Relaxed surfaces of LiSc2I2Br (I4/mmm)

Miller indices refer to the conventional cell with roughly a = 3.7 Å, c = 23.1 Å. A slab's termination, or an adsorbate's site, needn't be the most stable one. Unless it was free, the lattice is the bulk crystal's, which may come from another functional.

A (001) slab (1 Br, 2 I, 1 Li and 2 Sc atoms), relaxed in r2SCAN+rVV10 with the first 2 atoms held:
6
Lattice="3.7167 0 0 0 3.7167 0 0 0 23.0961" pbc="T T F"
I 1.858 1.858 10.654
Sc 0 0 12.23
Br 0 0 7.404
Li 1.858 1.858 7.442
Sc 1.858 1.858 14.063
I 0 0 15.658

A (217) slab (8 Br, 16 I, 8 Li and 16 Sc atoms), relaxed in r2SCAN+rVV10 with the first 17 atoms held:
48
Lattice="8.3107 0 0 0.8311 12.7989 0 0 0 26.8405" pbc="T T F"
Sc 7.48 0.653 11.892
I 1.662 2.434 11.916
Li 6.649 6.044 11.94
I 3.324 9.654 11.964
Sc 5.817 11.435 11.988
Br 0.831 6.422 12.68
Sc 4.155 1.409 13.372
I 6.649 3.19 13.396
Li 3.324 6.799 13.42
I 8.311 10.409 13.444
Sc 2.493 12.19 13.468
Br 5.817 7.177 14.161
Sc 6.649 0.147 14.949
Sc 0.831 2.164 14.853
I 3.324 3.945 14.877
Li 8.311 7.555 14.901
I 4.986 11.165 14.925
I 7.294 1.053 6.755
I 4.421 12.355 7.311
I 1.838 9.027 7.989
Sc 1.573 11.968 7.978
Br 2.512 3.934 8.297
Li 0.301 2.836 8.635
Sc 6.908 12.186 9.128
Li 4.813 4.5 9.228
Sc 4.11 10.202 9.248
Br 7.392 4.854 9.562
I 6.735 9.246 9.814
I 5.066 1.852 10.318
Li 1.662 5.309 10.395
Sc 2.526 0.08 10.489
Sc 0.917 10.835 10.582
Br 4.13 6.016 11.026
Br 2.546 7.67 15.671
Sc 5.735 2.783 16.244
Sc 3.299 0.713 16.382
I 1.525 11.809 16.495
Li 5.028 8.449 16.756
I 8.227 4.363 17.027
Br 7.562 8.538 17.167
Sc 2.53 3.413 17.581
Li 1.707 8.945 17.647
Sc 8.084 1.465 17.73
Br 3.859 9.698 18.553
I 4.801 4.66 18.778
Sc 5.113 1.753 18.901
I 2.333 1.193 19.457
I 7.009 0.257 20.261

A (101) slab (10 Br, 20 I, 10 Li and 20 Sc atoms), relaxed in r2SCAN+rVV10 with the first 30 atoms held:
60
Lattice="7.4333 0 0 -1.8583 11.5509 0 0 0 33.2412" pbc="T T F"
I 1.858 7.192 12.437
I 5.575 7.192 12.437
Li 1.858 10.355 12.952
Li 5.575 10.355 12.952
I 0 1.967 13.468
I 3.717 1.967 13.468
Sc 0 5.338 14.017
Sc 3.717 5.338 14.017
Br 0 10.056 14.786
Br 3.717 10.056 14.786
Sc 1.858 3.223 15.555
Sc 5.575 3.223 15.555
I 1.858 6.594 16.105
I 5.575 6.594 16.105
Li 1.858 9.757 16.621
Li 5.575 9.757 16.621
I 0 1.369 17.136
I 3.717 1.369 17.136
Sc 0 4.74 17.686
Sc 3.717 4.74 17.686
Br 0 9.458 18.455
Br 3.717 9.458 18.455
Sc 1.858 2.625 19.224
Sc 5.575 2.625 19.224
I 1.858 5.997 19.773
I 5.575 5.997 19.773
Li 1.858 9.159 20.289
Li 5.575 9.159 20.289
I 0 0.771 20.804
I 3.717 0.771 20.804
I 3.659 3.162 6.781
Br 0.197 10.069 7.644
I -0.111 1.724 8.071
I 1.849 6.686 8.331
I 5.552 6.77 8.358
Sc 1.722 3.848 8.803
Sc 5.608 3.911 8.784
Li -1.49 10.636 9.289
Li 1.686 10.484 9.436
Sc -0.012 5.846 10.46
Sc 3.698 5.824 10.487
Br 3.793 10.384 10.807
Br 0.043 11.022 11.271
Sc 1.87 3.799 11.983
Sc 5.56 3.815 11.979
Sc 0.015 4.149 21.262
Sc 3.705 4.164 21.258
Br 3.673 8.492 21.97
Br -0.076 9.131 22.435
Sc 1.877 2.14 22.754
Sc 5.587 2.117 22.781
Li 2.03 9.03 23.805
Li 5.207 8.878 23.952
Sc 3.852 4.115 24.438
Sc -0.033 4.053 24.457
I 0.023 1.194 24.883
I 3.726 1.277 24.91
I 5.686 6.239 25.17
Br 3.52 9.446 25.598
I 1.916 4.801 26.46

A (118) slab (6 Br, 12 I, 6 Li and 12 Sc atoms), relaxed in r2SCAN+rVV10 with the first 15 atoms held:
36
Lattice="5.2561 0 0 2.6281 15.5073 0 0 0 28.1843" pbc="T T F"
Sc 2.628 3.086 11.698
Sc 5.256 15.458 12.382
I 5.256 4.244 12.766
Li 2.628 8.381 13.006
Br 5.256 8.381 13.006
I 5.256 12.518 13.246
Sc 5.256 1.304 13.63
Sc 2.628 13.677 14.314
I 2.628 2.462 14.698
Br 2.628 6.6 14.938
Li 5.256 6.6 14.938
I 2.628 10.737 15.178
Sc 5.256 15.03 15.562
Sc 5.256 11.895 16.246
I 5.256 0.681 16.63
I 5.256 4.059 7.02
I 2.628 0.246 8.608
Sc 2.628 3.054 8.719
Sc 5.256 4.481 9.808
I 2.628 5.813 9.95
Sc 5.256 1.513 10.448
Br 2.628 10.1 11.021
I 2.628 14.169 11.198
Li 5.256 10.126 11.265
Li 2.628 4.914 16.911
Br 5.256 5.192 17.107
Sc 2.628 13.354 17.344
I 5.256 9.156 17.995
Sc 2.628 10.397 18.065
Br 2.628 2.968 18.512
Li 5.256 3.298 18.924
Sc 5.256 12.258 19.141
I 5.257 14.767 20.217
I 2.628 11.218 20.742
Li 2.628 2.154 20.892
Br 5.256 2.499 21.256

A (118) slab (6 Br, 12 I, 6 Li and 12 Sc atoms), relaxed in r2SCAN+rVV10 with the first 15 atoms held:
36
Lattice="5.2561 0 0 2.6281 15.5073 0 0 0 28.1843" pbc="T T F"
Sc 2.628 3.086 11.698
Sc 5.256 15.458 12.382
I 5.256 4.244 12.766
Li 2.628 8.381 13.006
Br 5.256 8.381 13.006
I 5.256 12.518 13.246
Sc 5.256 1.304 13.63
Sc 2.628 13.677 14.314
I 2.628 2.462 14.698
Br 2.628 6.6 14.938
Li 5.256 6.6 14.938
I 2.628 10.737 15.178
Sc 5.256 15.03 15.562
Sc 5.256 11.895 16.246
I 5.256 0.681 16.63
I 5.256 3.9 7.069
I 2.628 0.222 8.506
Sc 2.628 3.007 8.717
Sc 5.256 4.512 9.843
I 2.628 5.804 9.916
Sc 5.256 1.513 10.455
Br 2.628 10.09 11.01
I 2.628 14.174 11.174
Li 5.256 10.142 11.279
Li 2.628 4.933 16.923
Br 5.256 5.209 17.116
Sc 2.628 13.361 17.355
I 5.256 9.171 18.013
Sc 2.628 10.406 18.069
Br 2.628 2.983 18.514
Li 5.256 3.304 18.926
Sc 5.256 12.239 19.145
I 5.261 14.775 20.169
I 2.629 11.228 20.751
Li 2.629 2.149 20.891
Br 5.257 2.485 21.251

A (217) slab (16 Br, 32 I, 16 Li and 32 Sc atoms), relaxed in r2SCAN+rVV10 with the first 26 atoms held:
96
Lattice="12.8259 0 0 -1.077 16.5864 0 0 0 26.7442" pbc="T T F"
Br 4.847 1.148 11.892
Br 4.308 9.441 11.892
I 1.46 3.426 12.608
Sc 12.347 5.799 12.584
Li 4.847 6.977 12.632
I 0.921 11.719 12.608
Sc 11.808 14.092 12.584
Li 4.308 15.27 12.632
I 8.772 2.235 12.656
Sc 10.172 8.156 12.68
I 8.233 10.528 12.656
Sc 9.634 16.449 12.68
Br 5.385 4.514 13.372
Br 4.847 12.807 13.372
Sc 0.598 0.872 14.064
Li 5.924 2.05 14.112
I 9.31 5.601 14.136
I 1.998 6.792 14.088
Sc 0.059 9.165 14.064
Li 5.385 10.343 14.112
I 8.772 13.895 14.136
I 1.46 15.086 14.088
Sc 11.249 3.229 14.161
Sc 10.711 11.522 14.161
Br 5.924 7.88 14.853
Br 5.385 16.173 14.853
Br 5.906 13.713 6.422
I 9.99 14.575 6.77
I 7.297 8.684 7.252
I 0.125 5.992 7.553
I 7.009 0.488 7.931
Li 4.15 12.974 8.005
I 11.639 1.605 8.115
I 11.293 9.917 8.128
Sc 7.507 14.683 8.347
Sc 10.052 12.427 8.625
Sc 10.856 4.324 8.664
Sc 8.451 6.595 8.658
Br 3.057 10.878 8.724
Br 3.262 2.548 8.897
I 7.853 3.845 8.915
Li 2.189 4.73 8.906
I 7.151 11.908 9.309
Li 4.532 0.39 9.534
Li 3.472 8.635 9.726
Sc 10.182 15.536 9.749
Sc 9.189 1.299 9.792
Sc 11.16 7.269 9.776
Sc 8.835 9.482 9.834
Br 3.53 14.385 10.065
Br 3.814 6.102 10.174
I 0.667 8.377 11.048
I -0.141 16.535 10.988
Sc 11.838 2.464 11.148
Li 4.287 3.552 11.092
Li 3.711 11.867 11.063
Sc 11.356 10.75 11.159
I 7.17 15.385 11.162
Sc 9.727 4.826 11.295
I 7.458 7.142 11.273
Sc 9.115 13.043 11.332
Sc 1.117 4.278 15.413
Sc 0.504 12.495 15.449
I 2.773 10.179 15.471
I 3.061 1.935 15.582
Sc 11.702 6.571 15.586
Sc 11.22 14.856 15.596
Li 6.521 5.454 15.681
I 9.564 8.944 15.696
Li 5.945 13.769 15.652
I 10.373 0.786 15.756
Br 6.417 11.219 16.57
Br 6.702 2.936 16.679
Sc 1.396 7.839 16.91
Sc 0.049 1.784 16.995
Li 6.759 8.686 17.019
Sc 11.898 10.051 16.968
Sc 1.042 16.021 16.953
Li 6.776 0.345 17.21
I 3.08 5.413 17.435
Li 8.042 12.591 17.838
I 2.378 13.476 17.829
Br 6.97 14.773 17.847
Br 7.175 6.443 18.02
Sc 0.179 4.894 18.119
Sc 1.781 10.726 18.086
Sc -0.625 12.996 18.08
Sc 2.725 2.638 18.397
I 11.764 7.403 18.616
I 11.418 15.716 18.629
Li 6.081 4.347 18.739
I 4.3 0.246 18.813
I 10.107 11.329 19.191
I 2.934 8.637 19.492
I 0.242 2.746 19.974
Br 4.326 3.607 20.322

A (114) slab (5 Br, 10 I, 5 Li and 10 Sc atoms), relaxed in r2SCAN+rVV10 with the first 10 atoms held:
30
Lattice="5.2561 0 0 2.6281 12.5538 0 0 0 26.5365" pbc="T T F"
Sc 2.628 4.912 11.267
I 5.256 6.343 11.927
I 5.256 0.709 12.223
Sc 2.628 2.14 12.883
Br 2.628 9.253 13.268
Li 5.256 9.253 13.268
Sc 5.256 3.812 13.654
I 2.628 5.242 14.313
I 5.256 12.163 14.61
Sc 5.256 1.04 15.27
I 5.256 4.546 6.451
Br 2.628 10.998 8.305
Sc 2.628 4.08 8.391
Li 5.256 11.107 8.571
I 2.628 7.028 8.793
Sc 5.256 5.71 9.023
I 2.628 1.407 9.35
Sc 5.256 3.114 10.533
Li 2.628 10.256 10.76
Br 5.256 10.211 10.893
Br 5.256 8.294 15.644
Li 2.628 8.249 15.776
Sc 2.628 2.837 16.003
I 5.256 4.545 17.187
Sc 2.628 0.242 17.514
I 2.628 11.477 17.744
Li 5.256 7.398 17.966
Sc 5.256 1.872 18.145
Br 2.628 7.508 18.231
I 2.628 1.406 20.086

A (211) slab (7 Br, 14 I, 7 Li and 14 Sc atoms), relaxed in r2SCAN+rVV10 with the first 15 atoms held:
42
Lattice="8.3107 0 0 2.4932 11.4307 0 0 0 26.2558" pbc="T T F"
I 9.142 8.597 11.231
Sc 9.142 5.19 11.48
Br 0.831 0.423 11.827
Sc 3.324 7.086 12.175
I 3.324 3.679 12.423
Li 3.324 0.483 12.656
I 5.817 8.718 12.889
Sc 5.817 5.311 13.138
Br 5.817 0.544 13.485
Sc 8.311 7.207 13.833
I 8.311 3.8 14.081
Li 8.311 0.604 14.314
I 2.493 8.839 14.547
Sc 2.493 5.432 14.795
Br 2.493 0.665 15.143
I 5.27 3.899 7.051
I 7.727 7.559 7.476
Li 5.647 1.408 8.35
Br 10.131 11.425 8.422
Sc 7.425 4.922 8.629
I 1.828 3.928 8.687
Sc 1.664 6.826 9.089
I 4.229 8.036 9.163
Li 1.541 0.188 9.498
Br 4.038 0.244 9.874
Sc 4.413 5.076 9.936
Sc 6.697 7.119 10.554
I 6.668 3.141 10.763
Li 6.685 0.161 11.033
Sc 4.937 7.244 15.361
Sc 7.396 5.603 16.291
I 7.521 8.635 16.31
Li 4.464 0.535 16.759
Li 4.086 10.442 16.918
Sc 2.322 7.552 17.193
I 6.121 2.806 17.444
Sc 4.475 5.151 17.374
I 1.569 4.512 17.611
Sc 5.518 8.055 18.245
Br 10.344 10.012 18.194
Br 5.841 10.693 18.76
I 3.714 6.68 19.909

A (116) slab (5 Br, 10 I, 5 Li and 10 Sc atoms), relaxed in r2SCAN+rVV10 with the first 12 atoms held:
30
Lattice="5.2561 0 0 0 13.8611 0 0 0 26.3854" pbc="T T F"
Sc 2.628 3.95 11.555
I 0 13.507 11.773
Br 0 9.377 12.112
Li 2.628 9.377 12.112
I 0 5.246 12.451
Sc 2.628 0.942 12.669
Sc 0 2.456 13.716
I 2.628 12.012 13.935
Li 0 7.882 14.273
Br 2.628 7.882 14.273
I 2.628 3.751 14.612
Sc 0 13.308 14.831
I 0 4.429 6.748
Sc 2.628 3.622 8.584
I 2.628 0.822 9.038
Sc 0 5.123 9.484
I 2.628 6.48 9.489
Br 2.628 10.777 9.892
Li 0 10.79 10.102
Sc 0 2.306 10.513
Sc 2.628 1.091 15.868
Br 0 6.494 16.383
Li 2.628 6.496 16.577
I 0 10.774 16.899
Sc 2.628 12.121 16.9
I 0 2.581 17.378
Sc 0 13.631 17.802
Li 0 5.345 18.601
Br 2.628 5.442 18.88
I 2.628 12.843 19.626

A (110) slab (5 Br, 10 I, 5 Li and 10 Sc atoms), relaxed in r2SCAN+rVV10:
30
Lattice="5.2561 0 0 -2.6281 11.4004 0 0 0 25.4123" pbc="T T F"
I 0 3.867 6.728
I 2.628 7.533 6.728
Br 2.628 0 7.22
Li 0 0 7.562
Sc 2.628 4.792 7.775
Sc 0 6.609 7.775
Li 2.628 0 9.911
Br 0 0 10.021
I 2.628 2.953 9.982
I 0 8.447 9.982
Sc 0 4.691 10.193
Sc 2.628 6.709 10.193
Li 0 0 12.706
Br 2.628 0 12.706
I 0 3.052 12.706
Sc 2.628 4.711 12.706
Sc 0 6.69 12.706
I 2.628 8.349 12.706
Sc 0 4.691 15.219
Sc 2.628 6.709 15.219
Br 0 0 15.391
I 2.628 2.953 15.43
I 0 8.447 15.43
Li 2.628 0 15.501
Sc 2.628 4.792 17.637
Sc 0 6.609 17.637
Li 0 0 17.85
Br 2.628 0 18.193
I 0 3.867 18.684
I 2.628 7.533 18.684

A (323) slab (22 Br, 44 I, 22 Li and 44 Sc atoms), relaxed in r2SCAN+rVV10 with the first 50 atoms held:
132
Lattice="12.8259 0 0 -0.9789 24.0406 0 0 0 26.2962" pbc="T T F"
Li 2.693 6.717 11.105
Li 8.616 18.738 11.105
Sc 5.864 2.281 11.237
Sc 11.788 14.302 11.237
I 5.541 5.314 11.536
I 11.464 17.334 11.536
Br 3.77 9.06 11.616
Br 9.693 21.08 11.616
I 8.901 0.785 11.696
I 1.998 12.805 11.696
Sc 8.577 3.817 11.995
Sc 1.675 15.838 11.995
Li 4.847 11.402 12.127
Li 10.77 23.422 12.127
Sc 8.018 6.966 12.258
Sc 1.116 18.986 12.258
Br 0 1.724 12.637
I 7.695 9.998 12.557
Br 5.924 13.744 12.637
I 0.792 22.019 12.557
I 11.055 5.47 12.717
I 4.152 17.49 12.717
Sc 10.731 8.502 13.016
Sc 3.829 20.522 13.016
Li 1.077 4.066 13.148
Li 7.001 16.086 13.148
Sc 10.172 11.65 13.28
Sc 3.27 23.671 13.28
I 3.925 2.662 13.579
I 9.849 14.683 13.579
Br 2.154 6.408 13.659
I 0.383 10.154 13.739
Br 8.078 18.429 13.659
I 6.306 22.174 13.739
Sc 6.962 1.166 14.038
Sc 0.059 13.186 14.038
Li 3.231 8.75 14.17
Li 9.155 20.771 14.17
Sc 6.403 4.314 14.301
Sc -0.5 16.335 14.301
I 6.079 7.347 14.6
I 12.003 19.367 14.6
Br 4.308 11.093 14.68
Br 10.232 23.113 14.68
I 9.439 2.818 14.76
I 2.537 14.838 14.76
Sc 9.116 5.85 15.059
Sc 2.213 17.871 15.059
Li 12.287 1.415 15.191
Li 5.385 13.435 15.191
I 0.218 11.751 6.746
I 7.122 3.106 6.808
I 11.174 7.058 7.106
I 2.805 22.528 7.146
Br 3.375 2.412 7.266
I 5.399 18.502 7.88
I 11.459 15.249 8
I 6.986 23.19 8.123
Sc 5.278 0.819 8.355
Sc 11.996 9.444 8.368
Li 3.034 4.529 8.463
Br 3.63 6.952 8.531
Br 9.444 19.192 8.527
Sc 4.917 21.198 8.482
I 8.132 12.014 8.554
Li 9.041 16.842 8.595
Sc 10.955 12.324 8.839
Sc 1.025 13.501 9.087
I 3.124 15.639 9.073
I 0.749 19.762 9.102
Sc 8.032 1.873 9.201
I 7.613 7.745 9.157
Li 4.362 9.299 9.24
I 10.206 3.845 9.298
Sc 7.336 4.764 9.331
Br 4.539 11.858 9.327
Li 10.504 21.366 9.315
Sc 0.587 16.922 9.414
Br 11.297 23.739 9.502
Sc 10.318 6.832 9.995
Li 6.369 13.638 10.134
Sc 3.405 18.731 10.09
Li 0.602 1.87 10.195
Sc 9.555 9.928 10.315
Sc 2.723 21.773 10.301
Br 7.65 16.128 10.436
I 3.331 0.723 10.516
Br 1.54 4.295 10.472
I 0.189 8.052 10.653
Sc 5.427 23.178 11.012
Sc 12.293 11.195 11.151
Sc 8.61 8.957 15.146
Sc 1.672 21.015 15.285
I 7.888 12.1 15.643
Br 6.538 15.857 15.824
I 4.747 19.429 15.781
Br 0.427 4.025 15.86
Sc 11.349 10.224 15.981
Sc 4.376 22.42 15.996
Li 7.476 18.283 16.102
Sc 4.673 1.422 16.206
Li 1.709 6.514 16.162
Sc 10.585 13.32 16.301
Br 8.627 20.454 16.794
Sc 7.49 3.23 16.882
Br 3.539 8.294 16.969
Sc 0.742 15.388 16.966
I 10.698 16.307 16.999
Li 9.42 22.827 16.981
Li 3.715 10.854 17.056
I 0.465 12.408 17.14
Sc 0.046 18.279 17.095
I 7.329 0.39 17.194
I 4.954 4.514 17.224
Sc 7.052 6.652 17.209
Sc 9.949 7.828 17.458
Li 11.862 3.31 17.701
I -0.054 8.138 17.742
Br 11.46 0.96 17.769
Br 4.448 13.2 17.765
Li 5.044 15.623 17.833
Sc 2.182 22.995 17.815
Sc 8.907 10.709 17.928
Sc 2.799 19.334 17.941
I 0.112 21.003 18.173
I 9.444 4.903 18.297
I 2.678 1.65 18.416
Br 4.703 17.741 19.03
I 9.729 13.094 19.19
I 4.294 21.665 19.151
I 0.956 17.046 19.488
I 7.859 8.402 19.55

A (112) slab (5 Br, 10 I, 5 Li and 10 Sc atoms), relaxed in r2SCAN+rVV10 with the first 10 atoms held:
30
Lattice="5.2561 0 0 0 11.6994 0 0 0 26.9847" pbc="T T F"
Sc 0 5.271 11.498
I 2.628 6.806 11.852
Br 0 9.928 12.572
Li 2.628 9.928 12.572
I 2.628 1.351 13.292
Sc 0 2.887 13.646
Sc 2.628 4.68 14.059
I 0 6.216 14.413
Li 0 9.338 15.133
Br 2.628 9.338 15.133
Br 0 11.154 7.316
I 2.628 3.265 7.48
Li 2.628 11.156 7.648
I 0 6.821 8.479
Sc 0 3.894 8.764
Sc 2.628 5.679 9.155
Br 2.628 10.133 9.897
Li 0 10.418 9.852
I 0 1.632 10.567
Sc 2.628 3.367 11.142
I 0 0.548 15.808
Sc 2.628 2.216 16.115
Sc 0 4.185 16.588
I 2.628 5.981 17.304
Li 2.628 8.931 17.587
Br 0 9.041 17.883
Sc 0 1.73 18.437
Sc 2.628 3.55 18.852
I 2.628 0.614 19.152
I 0 4.074 20.179

A (115) slab (10 Br, 20 I, 10 Li and 20 Sc atoms), relaxed in r2SCAN+rVV10 with the first 26 atoms held:
60
Lattice="5.2561 0 0 2.6281 26.3163 0 0 0 27.639" pbc="T T F"
Li 2.628 9.878 11.542
Br 5.256 9.878 11.542
Sc 2.628 15.331 11.652
I 5.256 0.152 12.004
I 5.256 5.789 12.219
Sc 5.256 16.926 12.571
Br 2.628 22.38 12.681
Li 5.256 22.38 12.681
Sc 2.628 1.517 12.791
I 2.628 12.654 13.143
I 2.628 18.291 13.358
Sc 5.256 3.112 13.71
Br 2.628 8.565 13.819
Li 5.256 8.565 13.819
Sc 5.256 14.019 13.929
I 5.256 25.156 14.281
I 2.628 4.477 14.496
Sc 2.628 15.614 14.848
Li 2.628 21.067 14.958
Br 5.256 21.067 14.958
Sc 5.256 0.205 15.068
I 5.256 11.342 15.42
I 5.256 16.979 15.635
Sc 2.628 1.799 15.987
Li 2.628 7.253 16.096
Br 5.256 7.253 16.096
I 5.256 4.517 6.633
I 2.628 17.173 7.718
Sc 2.628 3.852 8.588
Br 2.628 10.867 9.103
I 2.628 1.093 9.197
I 2.628 6.784 9.211
Sc 5.256 5.44 9.285
Li 5.256 10.966 9.316
Sc 5.256 16.504 9.596
I 5.256 19.389 10.331
I 5.256 13.762 10.4
Sc 2.628 18.04 10.408
Br 5.256 23.601 10.363
Sc 5.256 2.747 10.576
Li 2.628 23.645 10.57
Sc 2.628 4.502 11.53
Sc 2.628 12.631 16.108
Sc 5.256 14.384 17.06
I 5.256 3.36 17.229
Br 2.621 19.84 17.166
Sc 5.256 25.404 17.231
I 2.628 24.051 17.313
Li 5.25 19.857 17.364
Sc 5.256 0.622 18.045
Li 5.256 6.155 18.317
I 2.628 10.338 18.423
Sc 5.256 11.684 18.353
Br 2.628 6.257 18.533
I 2.628 16.029 18.452
Sc 2.628 13.258 19.059
Li 2.63 18.867 19.466
Br 5.259 19.016 19.745
I 5.256 26.273 19.92
I 5.256 12.604 21.008
